Relaxed structures from a DFT study of these cases:
- a single Cu adatom on bare TiC(100)
- a 2-atom Cu cluster on bare TiC(100)
- a 3-atom Cu cluster on bare TiC(100)
- a 4-atom Cu cluster on bare TiC(100)
- a 5-atom Cu cluster on bare TiC(100)
- a 6-atom Cu cluster on bare TiC(100)

They can include metastable forms and reference structures, such as a clean host or a free molecule. Learned potentials proposed many of the starting structures, and made any amorphous part.

A slab (C52Cu3Ti52), relaxed in PBEsol with the first 52 atoms held:
107
Lattice="11.0156 0 0 0 11.0156 0 0 0 25" pbc="T T F"
C 0 0 2
Ti 2.118 0.424 2
C 4.237 0.847 2
Ti 6.355 1.271 2
C 8.474 1.695 2
Ti 10.592 2.118 2
C 1.695 2.542 2
Ti 3.813 2.966 2
C 5.932 3.389 2
Ti 8.05 3.813 2
C 10.168 4.237 2
Ti 1.271 4.66 2
C 3.389 5.084 2
Ti 5.508 5.508 2
C 7.626 5.932 2
Ti 9.745 6.355 2
C 0.847 6.779 2
Ti 2.966 7.202 2
C 5.084 7.626 2
Ti 7.202 8.05 2
C 9.321 8.474 2
Ti 0.424 8.897 2
C 2.542 9.321 2
Ti 4.66 9.745 2
C 6.779 10.168 2
Ti 8.897 10.592 2
Ti 0 0 4.16
C 2.118 0.424 4.16
Ti 4.237 0.847 4.16
C 6.355 1.271 4.16
Ti 8.474 1.695 4.16
C 10.592 2.118 4.16
Ti 1.695 2.542 4.16
C 3.813 2.966 4.16
Ti 5.932 3.389 4.16
C 8.05 3.813 4.16
Ti 10.168 4.237 4.16
C 1.271 4.66 4.16
Ti 3.389 5.084 4.16
C 5.508 5.508 4.16
Ti 7.626 5.932 4.16
C 9.745 6.355 4.16
Ti 0.847 6.779 4.16
C 2.966 7.202 4.16
Ti 5.084 7.626 4.16
C 7.202 8.05 4.16
Ti 9.321 8.474 4.16
C 0.424 8.897 4.16
Ti 2.542 9.321 4.16
C 4.66 9.745 4.16
Ti 6.779 10.168 4.16
C 8.897 10.592 4.16
C 0.001 -0.001 6.301
Ti 2.118 0.424 6.269
C 4.236 0.848 6.301
Ti 6.353 1.272 6.285
C 8.475 1.696 6.304
Ti 10.599 2.122 6.27
C 1.694 2.543 6.292
Ti 3.811 2.968 6.272
C 5.93 3.389 6.3
Ti 8.05 3.82 6.27
C 10.17 4.24 6.291
Ti 1.272 4.662 6.27
C 3.388 5.085 6.291
Ti 5.505 5.51 6.269
C 7.626 5.932 6.293
Ti 9.747 6.353 6.269
C 0.848 6.779 6.291
Ti 2.965 7.2 6.27
C 5.082 7.623 6.291
Ti 7.202 8.043 6.27
C 9.322 8.474 6.3
Ti 0.426 8.895 6.272
C 2.542 9.32 6.292
Ti 4.654 9.741 6.27
C 6.778 10.167 6.304
Ti 8.899 10.591 6.285
Ti 8.506 1.743 8.349
Ti 6.747 10.12 8.348
Ti 0.029 -0.001 8.356
Ti 4.208 0.848 8.356
Ti 1.696 2.55 8.351
Ti 5.919 3.418 8.355
Ti 10.177 4.247 8.351
Ti 3.384 5.086 8.351
Ti 7.626 5.931 8.351
Ti 0.852 6.777 8.351
Ti 5.076 7.616 8.351
Ti 9.333 8.445 8.355
Ti 2.541 9.314 8.351
C 2.118 0.424 8.461
C 6.32 1.294 8.476
C 10.6 2.13 8.459
C 3.801 2.975 8.462
C 8.057 3.825 8.459
C 1.272 4.663 8.462
C 5.505 5.509 8.462
C 9.747 6.354 8.462
C 2.965 7.199 8.462
C 7.196 8.039 8.459
C 0.436 8.888 8.462
C 4.653 9.733 8.459
C 8.932 10.568 8.476
Cu 6.641 1.085 10.313
Cu 8.615 10.785 10.313
Cu 7.635 0.438 12.295

A slab (C52Cu4Ti52), relaxed in r2SCAN+rVV10 with the first 52 atoms held:
108
Lattice="11.0156 0 0 0 11.0156 0 0 0 25" pbc="T T F"
C 0 0 2
Ti 2.118 0.424 2
C 4.237 0.847 2
Ti 6.355 1.271 2
C 8.474 1.695 2
Ti 10.592 2.118 2
C 1.695 2.542 2
Ti 3.813 2.966 2
C 5.932 3.389 2
Ti 8.05 3.813 2
C 10.168 4.237 2
Ti 1.271 4.66 2
C 3.389 5.084 2
Ti 5.508 5.508 2
C 7.626 5.932 2
Ti 9.745 6.355 2
C 0.847 6.779 2
Ti 2.966 7.202 2
C 5.084 7.626 2
Ti 7.202 8.05 2
C 9.321 8.474 2
Ti 0.424 8.897 2
C 2.542 9.321 2
Ti 4.66 9.745 2
C 6.779 10.168 2
Ti 8.897 10.592 2
Ti 0 0 4.16
C 2.118 0.424 4.16
Ti 4.237 0.847 4.16
C 6.355 1.271 4.16
Ti 8.474 1.695 4.16
C 10.592 2.118 4.16
Ti 1.695 2.542 4.16
C 3.813 2.966 4.16
Ti 5.932 3.389 4.16
C 8.05 3.813 4.16
Ti 10.168 4.237 4.16
C 1.271 4.66 4.16
Ti 3.389 5.084 4.16
C 5.508 5.508 4.16
Ti 7.626 5.932 4.16
C 9.745 6.355 4.16
Ti 0.847 6.779 4.16
C 2.966 7.202 4.16
Ti 5.084 7.626 4.16
C 7.202 8.05 4.16
Ti 9.321 8.474 4.16
C 0.424 8.897 4.16
Ti 2.542 9.321 4.16
C 4.66 9.745 4.16
Ti 6.779 10.168 4.16
C 8.897 10.592 4.16
Ti 2.124 0.418 6.289
C 4.24 0.845 6.315
Ti 6.349 1.265 6.288
C 8.473 1.693 6.333
Ti 10.594 2.111 6.302
C 1.696 2.541 6.333
Ti 3.818 2.964 6.288
C 5.929 3.388 6.323
Ti 8.042 3.811 6.302
C 10.168 4.237 6.326
Ti 1.279 4.662 6.302
C 3.391 5.085 6.323
Ti 5.502 5.51 6.288
C 7.624 5.933 6.333
Ti 9.743 6.363 6.302
C 0.848 6.781 6.333
Ti 2.972 7.208 6.288
C 5.081 7.628 6.315
Ti 7.197 8.056 6.289
C 9.32 8.475 6.324
Ti 0.426 8.902 6.289
C 2.544 9.324 6.315
Ti 4.66 9.745 6.288
C 6.777 10.165 6.315
Ti 8.896 10.587 6.289
C 0.001 11.014 6.324
Ti 4.245 0.836 8.393
Ti 8.437 1.641 8.395
Ti 1.748 2.505 8.395
Ti 5.907 3.38 8.397
Ti 10.168 4.237 8.368
Ti 3.414 5.093 8.397
Ti 7.573 5.969 8.394
Ti 0.884 6.833 8.395
Ti 5.077 7.637 8.393
Ti 9.312 8.498 8.398
Ti 2.553 9.329 8.393
Ti 6.768 10.161 8.393
Ti 0.009 10.991 8.398
C 2.134 0.417 8.497
C 6.349 1.255 8.497
C 10.604 2.06 8.53
C 3.82 2.954 8.5
C 7.99 3.8 8.522
C 1.331 4.673 8.521
C 5.5 5.519 8.5
C 9.732 6.413 8.53
C 2.972 7.218 8.497
C 7.187 8.056 8.497
C 0.435 8.905 8.5
C 4.66 9.745 8.499
C 8.886 10.584 8.5
Cu 10.494 2.61 10.359
Cu 8.501 3.903 10.354
Cu 0.82 4.571 10.354
Cu 9.842 5.864 10.359

A slab (C52Cu4Ti52), relaxed in r2SCAN+rVV10 with the first 52 atoms held:
108
Lattice="11.0156 0 0 0 11.0156 0 0 0 25" pbc="T T F"
C 0 0 2
Ti 2.118 0.424 2
C 4.237 0.847 2
Ti 6.355 1.271 2
C 8.474 1.695 2
Ti 10.592 2.118 2
C 1.695 2.542 2
Ti 3.813 2.966 2
C 5.932 3.389 2
Ti 8.05 3.813 2
C 10.168 4.237 2
Ti 1.271 4.66 2
C 3.389 5.084 2
Ti 5.508 5.508 2
C 7.626 5.932 2
Ti 9.745 6.355 2
C 0.847 6.779 2
Ti 2.966 7.202 2
C 5.084 7.626 2
Ti 7.202 8.05 2
C 9.321 8.474 2
Ti 0.424 8.897 2
C 2.542 9.321 2
Ti 4.66 9.745 2
C 6.779 10.168 2
Ti 8.897 10.592 2
Ti 0 0 4.16
C 2.118 0.424 4.16
Ti 4.237 0.847 4.16
C 6.355 1.271 4.16
Ti 8.474 1.695 4.16
C 10.592 2.118 4.16
Ti 1.695 2.542 4.16
C 3.813 2.966 4.16
Ti 5.932 3.389 4.16
C 8.05 3.813 4.16
Ti 10.168 4.237 4.16
C 1.271 4.66 4.16
Ti 3.389 5.084 4.16
C 5.508 5.508 4.16
Ti 7.626 5.932 4.16
C 9.745 6.355 4.16
Ti 0.847 6.779 4.16
C 2.966 7.202 4.16
Ti 5.084 7.626 4.16
C 7.202 8.05 4.16
Ti 9.321 8.474 4.16
C 0.424 8.897 4.16
Ti 2.542 9.321 4.16
C 4.66 9.745 4.16
Ti 6.779 10.168 4.16
C 8.897 10.592 4.16
C 0 -0.001 6.329
Ti 2.115 0.425 6.294
C 4.235 0.846 6.336
Ti 6.354 1.275 6.311
C 8.475 1.695 6.335
Ti 10.597 2.123 6.294
C 1.692 2.544 6.318
Ti 3.809 2.973 6.292
C 5.93 3.393 6.324
Ti 8.052 3.821 6.291
C 10.17 4.24 6.317
Ti 1.27 4.662 6.292
C 3.388 5.082 6.317
Ti 5.505 5.507 6.289
C 7.627 5.93 6.317
Ti 9.749 6.351 6.29
C 0.848 6.777 6.317
Ti 2.963 7.199 6.294
C 5.08 7.625 6.325
Ti 7.205 8.038 6.289
C 9.326 8.474 6.325
Ti 0.423 8.894 6.294
C 2.544 9.32 6.328
Ti 4.652 9.741 6.299
C 6.78 10.164 6.327
Ti 8.906 10.592 6.299
Ti 0.025 0.003 8.403
Ti 4.191 0.884 8.402
Ti 8.504 1.746 8.401
Ti 1.688 2.554 8.394
Ti 5.924 3.423 8.395
Ti 10.175 4.247 8.394
Ti 3.38 5.084 8.395
Ti 7.631 5.928 8.392
Ti 0.852 6.772 8.394
Ti 5.077 7.588 8.395
Ti 9.341 8.437 8.395
Ti 2.518 9.306 8.401
Ti 6.792 10.105 8.363
C 2.113 0.43 8.503
C 6.343 1.331 8.501
C 10.594 2.128 8.501
C 3.797 2.974 8.498
C 8.06 3.825 8.498
C 1.269 4.661 8.501
C 5.505 5.509 8.503
C 9.749 6.353 8.502
C 2.958 7.189 8.501
C 7.208 8.03 8.487
C 0.434 8.887 8.505
C 4.636 9.711 8.542
C 8.934 10.571 8.54
Cu 6.419 0.959 10.336
Cu 5.074 9.981 10.373
Cu 8.429 10.653 10.372
Cu 6.733 10.411 12.029

A slab (C52Cu4Ti52), relaxed in RPBE with the first 52 atoms held:
108
Lattice="11.0156 0 0 0 11.0156 0 0 0 25" pbc="T T F"
C 0 0 2
Ti 2.118 0.424 2
C 4.237 0.847 2
Ti 6.355 1.271 2
C 8.474 1.695 2
Ti 10.592 2.118 2
C 1.695 2.542 2
Ti 3.813 2.966 2
C 5.932 3.389 2
Ti 8.05 3.813 2
C 10.168 4.237 2
Ti 1.271 4.66 2
C 3.389 5.084 2
Ti 5.508 5.508 2
C 7.626 5.932 2
Ti 9.745 6.355 2
C 0.847 6.779 2
Ti 2.966 7.202 2
C 5.084 7.626 2
Ti 7.202 8.05 2
C 9.321 8.474 2
Ti 0.424 8.897 2
C 2.542 9.321 2
Ti 4.66 9.745 2
C 6.779 10.168 2
Ti 8.897 10.592 2
Ti 0 0 4.16
C 2.118 0.424 4.16
Ti 4.237 0.847 4.16
C 6.355 1.271 4.16
Ti 8.474 1.695 4.16
C 10.592 2.118 4.16
Ti 1.695 2.542 4.16
C 3.813 2.966 4.16
Ti 5.932 3.389 4.16
C 8.05 3.813 4.16
Ti 10.168 4.237 4.16
C 1.271 4.66 4.16
Ti 3.389 5.084 4.16
C 5.508 5.508 4.16
Ti 7.626 5.932 4.16
C 9.745 6.355 4.16
Ti 0.847 6.779 4.16
C 2.966 7.202 4.16
Ti 5.084 7.626 4.16
C 7.202 8.05 4.16
Ti 9.321 8.474 4.16
C 0.424 8.897 4.16
Ti 2.542 9.321 4.16
C 4.66 9.745 4.16
Ti 6.779 10.168 4.16
C 8.897 10.592 4.16
Ti 2.123 0.418 6.314
C 4.239 0.845 6.342
Ti 6.349 1.266 6.314
Ti 10.593 2.113 6.331
Ti 3.817 2.964 6.314
Ti 8.045 3.812 6.332
Ti 1.276 4.661 6.332
Ti 5.503 5.51 6.314
Ti 9.744 6.36 6.332
Ti 2.971 7.207 6.314
C 5.082 7.628 6.342
Ti 7.198 8.056 6.314
Ti 0.426 8.902 6.314
C 2.544 9.323 6.342
Ti 4.66 9.745 6.313
C 6.777 10.166 6.342
Ti 8.895 10.588 6.314
C 0.001 -0.001 6.352
C 8.473 1.694 6.363
C 1.696 2.541 6.363
C 5.93 3.389 6.351
C 10.168 4.237 6.367
C 3.391 5.085 6.352
C 7.625 5.932 6.363
C 0.848 6.78 6.363
C 9.32 8.475 6.352
Ti 4.243 0.836 8.444
Ti 8.437 1.643 8.45
Ti 1.745 2.505 8.45
Ti 5.906 3.381 8.448
Ti 10.168 4.237 8.45
Ti 3.415 5.093 8.448
Ti 7.575 5.969 8.45
Ti 0.884 6.83 8.45
Ti 5.078 7.638 8.444
Ti 9.313 8.499 8.449
Ti 2.553 9.328 8.444
Ti 6.768 10.162 8.444
Ti 0.008 10.99 8.449
C 2.135 0.416 8.566
C 6.348 1.254 8.566
C 10.604 2.06 8.605
C 3.821 2.954 8.569
C 7.99 3.8 8.599
C 1.331 4.673 8.599
C 5.5 5.52 8.569
C 9.732 6.414 8.605
C 2.973 7.219 8.566
C 7.186 8.057 8.566
C 0.435 8.905 8.57
C 4.66 9.745 8.57
C 8.885 10.584 8.57
Cu 10.504 2.561 10.491
Cu 8.459 3.894 10.486
Cu 0.862 4.579 10.486
Cu 9.832 5.913 10.491

A slab (C52Cu4Ti52), relaxed in PBEsol with the first 52 atoms held:
108
Lattice="11.0156 0 0 0 11.0156 0 0 0 25" pbc="T T F"
C 0 0 2
Ti 2.118 0.424 2
C 4.237 0.847 2
Ti 6.355 1.271 2
C 8.474 1.695 2
Ti 10.592 2.118 2
C 1.695 2.542 2
Ti 3.813 2.966 2
C 5.932 3.389 2
Ti 8.05 3.813 2
C 10.168 4.237 2
Ti 1.271 4.66 2
C 3.389 5.084 2
Ti 5.508 5.508 2
C 7.626 5.932 2
Ti 9.745 6.355 2
C 0.847 6.779 2
Ti 2.966 7.202 2
C 5.084 7.626 2
Ti 7.202 8.05 2
C 9.321 8.474 2
Ti 0.424 8.897 2
C 2.542 9.321 2
Ti 4.66 9.745 2
C 6.779 10.168 2
Ti 8.897 10.592 2
Ti 0 0 4.16
C 2.118 0.424 4.16
Ti 4.237 0.847 4.16
C 6.355 1.271 4.16
Ti 8.474 1.695 4.16
C 10.592 2.118 4.16
Ti 1.695 2.542 4.16
C 3.813 2.966 4.16
Ti 5.932 3.389 4.16
C 8.05 3.813 4.16
Ti 10.168 4.237 4.16
C 1.271 4.66 4.16
Ti 3.389 5.084 4.16
C 5.508 5.508 4.16
Ti 7.626 5.932 4.16
C 9.745 6.355 4.16
Ti 0.847 6.779 4.16
C 2.966 7.202 4.16
Ti 5.084 7.626 4.16
C 7.202 8.05 4.16
Ti 9.321 8.474 4.16
C 0.424 8.897 4.16
Ti 2.542 9.321 4.16
C 4.66 9.745 4.16
Ti 6.779 10.168 4.16
C 8.897 10.592 4.16
Ti 2.123 0.417 6.268
C 4.239 0.845 6.289
Ti 6.349 1.266 6.268
C 8.472 1.692 6.307
Ti 10.593 2.11 6.283
C 1.697 2.54 6.307
Ti 3.818 2.963 6.268
C 5.929 3.388 6.297
Ti 8.042 3.812 6.282
C 10.168 4.237 6.297
Ti 1.279 4.662 6.282
C 3.392 5.085 6.297
Ti 5.503 5.51 6.268
C 7.624 5.934 6.307
Ti 9.743 6.363 6.282
C 0.849 6.782 6.307
Ti 2.972 7.208 6.268
C 5.081 7.628 6.289
Ti 7.198 8.056 6.268
C 9.32 8.476 6.298
Ti 0.426 8.902 6.268
C 2.544 9.324 6.289
Ti 4.66 9.745 6.266
C 6.777 10.166 6.289
Ti 8.895 10.587 6.268
C 0.001 11.013 6.298
Ti 4.243 0.836 8.348
Ti 10.168 4.237 8.327
Ti 5.078 7.638 8.348
Ti 2.553 9.327 8.348
Ti 6.768 10.162 8.348
Ti 8.437 1.643 8.355
Ti 1.746 2.505 8.355
Ti 5.905 3.381 8.353
Ti 3.416 5.093 8.353
Ti 7.575 5.969 8.355
Ti 0.884 6.831 8.355
Ti 9.312 8.499 8.354
Ti 0.009 10.99 8.354
C 2.135 0.416 8.459
C 6.347 1.254 8.459
C 10.606 2.053 8.483
C 3.821 2.953 8.462
C 7.983 3.799 8.476
C 1.338 4.675 8.476
C 5.5 5.52 8.462
C 9.731 6.42 8.483
C 2.974 7.219 8.459
C 7.186 8.058 8.459
C 0.436 8.905 8.462
C 4.66 9.745 8.461
C 8.885 10.584 8.462
Cu 10.495 2.605 10.297
Cu 8.504 3.903 10.293
Cu 0.817 4.57 10.293
Cu 9.841 5.869 10.297

A slab (C52Cu4Ti52), relaxed in RPBE with the first 52 atoms held:
108
Lattice="11.0156 0 0 0 11.0156 0 0 0 25" pbc="T T F"
C 0 0 2
Ti 2.118 0.424 2
C 4.237 0.847 2
Ti 6.355 1.271 2
C 8.474 1.695 2
Ti 10.592 2.118 2
C 1.695 2.542 2
Ti 3.813 2.966 2
C 5.932 3.389 2
Ti 8.05 3.813 2
C 10.168 4.237 2
Ti 1.271 4.66 2
C 3.389 5.084 2
Ti 5.508 5.508 2
C 7.626 5.932 2
Ti 9.745 6.355 2
C 0.847 6.779 2
Ti 2.966 7.202 2
C 5.084 7.626 2
Ti 7.202 8.05 2
C 9.321 8.474 2
Ti 0.424 8.897 2
C 2.542 9.321 2
Ti 4.66 9.745 2
C 6.779 10.168 2
Ti 8.897 10.592 2
Ti 0 0 4.16
C 2.118 0.424 4.16
Ti 4.237 0.847 4.16
C 6.355 1.271 4.16
Ti 8.474 1.695 4.16
C 10.592 2.118 4.16
Ti 1.695 2.542 4.16
C 3.813 2.966 4.16
Ti 5.932 3.389 4.16
C 8.05 3.813 4.16
Ti 10.168 4.237 4.16
C 1.271 4.66 4.16
Ti 3.389 5.084 4.16
C 5.508 5.508 4.16
Ti 7.626 5.932 4.16
C 9.745 6.355 4.16
Ti 0.847 6.779 4.16
C 2.966 7.202 4.16
Ti 5.084 7.626 4.16
C 7.202 8.05 4.16
Ti 9.321 8.474 4.16
C 0.424 8.897 4.16
Ti 2.542 9.321 4.16
C 4.66 9.745 4.16
Ti 6.779 10.168 4.16
C 8.897 10.592 4.16
Ti 2.116 0.424 6.319
Ti 6.355 1.274 6.337
Ti 10.596 2.122 6.319
C 1.692 2.543 6.346
Ti 3.809 2.973 6.316
Ti 8.052 3.819 6.316
C 10.17 4.239 6.344
Ti 1.27 4.662 6.315
C 3.388 5.083 6.344
Ti 5.505 5.507 6.313
C 7.627 5.929 6.344
Ti 9.749 6.352 6.314
C 0.848 6.777 6.344
Ti 2.963 7.2 6.319
Ti 7.204 8.04 6.316
Ti 0.423 8.894 6.319
Ti 4.653 9.741 6.324
Ti 8.905 10.591 6.324
C 11.014 -0.001 6.359
C 4.236 0.845 6.367
C 8.475 1.693 6.366
C 5.93 3.392 6.353
C 5.08 7.626 6.354
C 9.326 8.475 6.354
C 2.545 9.321 6.357
C 6.78 10.165 6.36
Ti 1.689 2.554 8.447
Ti 5.925 3.423 8.448
Ti 10.175 4.246 8.447
Ti 3.381 5.085 8.448
Ti 7.631 5.927 8.443
Ti 0.851 6.772 8.447
Ti 5.078 7.59 8.449
Ti 9.339 8.438 8.45
Ti 6.79 10.112 8.425
Ti 0.024 0.003 8.459
Ti 4.194 0.881 8.459
Ti 8.503 1.741 8.457
Ti 2.518 9.307 8.457
C 2.111 0.431 8.572
C 6.344 1.328 8.578
C 10.595 2.13 8.569
C 3.797 2.976 8.567
C 8.06 3.827 8.566
C 1.269 4.662 8.571
C 5.505 5.509 8.573
C 9.749 6.352 8.572
C 2.958 7.188 8.569
C 7.209 8.027 8.552
C 0.435 8.886 8.574
C 4.639 9.713 8.629
C 8.93 10.572 8.628
Cu 6.407 1.011 10.46
Cu 5.06 9.963 10.507
Cu 8.447 10.641 10.508
Cu 6.718 10.478 12.254

A slab (C52Cu4Ti52), relaxed in PBEsol with the first 52 atoms held:
108
Lattice="11.0156 0 0 0 11.0156 0 0 0 25" pbc="T T F"
C 0 0 2
Ti 2.118 0.424 2
C 4.237 0.847 2
Ti 6.355 1.271 2
C 8.474 1.695 2
Ti 10.592 2.118 2
C 1.695 2.542 2
Ti 3.813 2.966 2
C 5.932 3.389 2
Ti 8.05 3.813 2
C 10.168 4.237 2
Ti 1.271 4.66 2
C 3.389 5.084 2
Ti 5.508 5.508 2
C 7.626 5.932 2
Ti 9.745 6.355 2
C 0.847 6.779 2
Ti 2.966 7.202 2
C 5.084 7.626 2
Ti 7.202 8.05 2
C 9.321 8.474 2
Ti 0.424 8.897 2
C 2.542 9.321 2
Ti 4.66 9.745 2
C 6.779 10.168 2
Ti 8.897 10.592 2
Ti 0 0 4.16
C 2.118 0.424 4.16
Ti 4.237 0.847 4.16
C 6.355 1.271 4.16
Ti 8.474 1.695 4.16
C 10.592 2.118 4.16
Ti 1.695 2.542 4.16
C 3.813 2.966 4.16
Ti 5.932 3.389 4.16
C 8.05 3.813 4.16
Ti 10.168 4.237 4.16
C 1.271 4.66 4.16
Ti 3.389 5.084 4.16
C 5.508 5.508 4.16
Ti 7.626 5.932 4.16
C 9.745 6.355 4.16
Ti 0.847 6.779 4.16
C 2.966 7.202 4.16
Ti 5.084 7.626 4.16
C 7.202 8.05 4.16
Ti 9.321 8.474 4.16
C 0.424 8.897 4.16
Ti 2.542 9.321 4.16
C 4.66 9.745 4.16
Ti 6.779 10.168 4.16
C 8.897 10.592 4.16
C 0 -0.001 6.303
Ti 2.116 0.425 6.272
C 4.235 0.847 6.31
Ti 6.355 1.275 6.289
C 8.476 1.695 6.309
Ti 10.597 2.123 6.272
C 1.692 2.544 6.292
Ti 3.809 2.974 6.27
C 5.93 3.393 6.298
Ti 8.052 3.82 6.269
C 10.17 4.239 6.291
Ti 1.27 4.662 6.269
C 3.388 5.083 6.291
Ti 5.505 5.507 6.267
C 7.627 5.929 6.291
Ti 9.749 6.352 6.268
C 0.848 6.777 6.291
Ti 2.963 7.199 6.272
C 5.08 7.624 6.299
Ti 7.205 8.039 6.268
C 9.326 8.473 6.299
Ti 0.423 8.894 6.272
C 2.543 9.32 6.301
Ti 4.652 9.741 6.28
C 6.78 10.163 6.301
Ti 8.906 10.591 6.279
Ti 1.689 2.554 8.35
Ti 10.175 4.246 8.35
Ti 7.631 5.927 8.348
Ti 6.792 10.106 8.325
Ti 0.025 0.003 8.359
Ti 4.193 0.883 8.362
Ti 8.503 1.743 8.36
Ti 5.925 3.424 8.352
Ti 3.38 5.085 8.351
Ti 0.851 6.772 8.35
Ti 5.077 7.589 8.352
Ti 9.34 8.438 8.353
Ti 2.517 9.307 8.357
C 2.113 0.431 8.464
C 6.342 1.334 8.454
C 10.595 2.129 8.462
C 3.797 2.976 8.46
C 8.06 3.827 8.46
C 1.269 4.662 8.462
C 5.505 5.509 8.463
C 9.75 6.352 8.463
C 2.958 7.188 8.462
C 7.209 8.027 8.451
C 0.434 8.886 8.466
C 4.632 9.708 8.495
C 8.938 10.57 8.494
Cu 6.417 0.965 10.279
Cu 5.07 9.987 10.312
Cu 8.43 10.661 10.311
Cu 6.732 10.412 11.964

A slab (C52Cu5Ti52, net moment 0.5 μB), relaxed in r2SCAN+rVV10 with the first 52 atoms held:
109
Lattice="11.0156 0 0 0 11.0156 0 0 0 25" pbc="T T F"
C 0 0 2
Ti 2.118 0.424 2
C 4.237 0.847 2
Ti 6.355 1.271 2
C 8.474 1.695 2
Ti 10.592 2.118 2
C 1.695 2.542 2
Ti 3.813 2.966 2
C 5.932 3.389 2
Ti 8.05 3.813 2
C 10.168 4.237 2
Ti 1.271 4.66 2
C 3.389 5.084 2
Ti 5.508 5.508 2
C 7.626 5.932 2
Ti 9.745 6.355 2
C 0.847 6.779 2
Ti 2.966 7.202 2
C 5.084 7.626 2
Ti 7.202 8.05 2
C 9.321 8.474 2
Ti 0.424 8.897 2
C 2.542 9.321 2
Ti 4.66 9.745 2
C 6.779 10.168 2
Ti 8.897 10.592 2
Ti 0 0 4.16
C 2.118 0.424 4.16
Ti 4.237 0.847 4.16
C 6.355 1.271 4.16
Ti 8.474 1.695 4.16
C 10.592 2.118 4.16
Ti 1.695 2.542 4.16
C 3.813 2.966 4.16
Ti 5.932 3.389 4.16
C 8.05 3.813 4.16
Ti 10.168 4.237 4.16
C 1.271 4.66 4.16
Ti 3.389 5.084 4.16
C 5.508 5.508 4.16
Ti 7.626 5.932 4.16
C 9.745 6.355 4.16
Ti 0.847 6.779 4.16
C 2.966 7.202 4.16
Ti 5.084 7.626 4.16
C 7.202 8.05 4.16
Ti 9.321 8.474 4.16
C 0.424 8.897 4.16
Ti 2.542 9.321 4.16
C 4.66 9.745 4.16
Ti 6.779 10.168 4.16
C 8.897 10.592 4.16
C 11.012 -0.001 6.332
Ti 2.116 0.429 6.3
C 4.24 0.848 6.331
Ti 6.361 1.274 6.29
C 8.472 1.696 6.315
Ti 10.587 2.12 6.289
C 1.693 2.544 6.32
Ti 3.815 2.969 6.293
C 5.934 3.393 6.322
Ti 8.05 3.812 6.291
C 10.168 4.233 6.315
Ti 1.263 4.653 6.285
C 3.393 5.08 6.327
Ti 5.51 5.506 6.301
C 7.627 5.929 6.323
Ti 9.744 6.353 6.29
C 0.838 6.777 6.321
Ti 2.97 7.194 6.307
C 5.091 7.626 6.33
Ti 7.209 8.051 6.292
C 9.323 8.474 6.324
Ti 0.416 8.896 6.295
C 2.539 9.325 6.31
Ti 4.67 9.752 6.301
C 6.78 10.171 6.324
Ti 8.895 10.593 6.292
Ti 2.536 9.318 8.348
Ti 10.97 0.025 8.4
Ti 4.271 0.887 8.401
Ti 8.473 1.702 8.393
Ti 1.683 2.559 8.394
Ti 5.949 3.378 8.398
Ti 10.16 4.228 8.394
Ti 3.361 5.05 8.403
Ti 7.655 5.922 8.394
Ti 0.816 6.744 8.388
C 2.919 7.167 8.449
Ti 5.141 7.643 8.405
Ti 9.307 8.468 8.403
Ti 6.806 10.181 8.402
C 2.103 0.481 8.504
C 6.363 1.28 8.503
C 10.579 2.12 8.501
C 3.818 2.966 8.5
C 8.06 3.806 8.498
C 1.262 4.653 8.498
C 5.546 5.48 8.547
C 9.736 6.34 8.497
C 7.218 8.051 8.497
C 4.704 9.754 8.546
C 8.893 10.601 8.502
C 0.381 8.887 8.573
Cu 2.265 -0.001 10.336
Cu 3.131 7.308 10.344
Cu 5.127 5.985 10.363
Cu 1.216 8.879 10.381
Cu 4.082 9.455 10.39
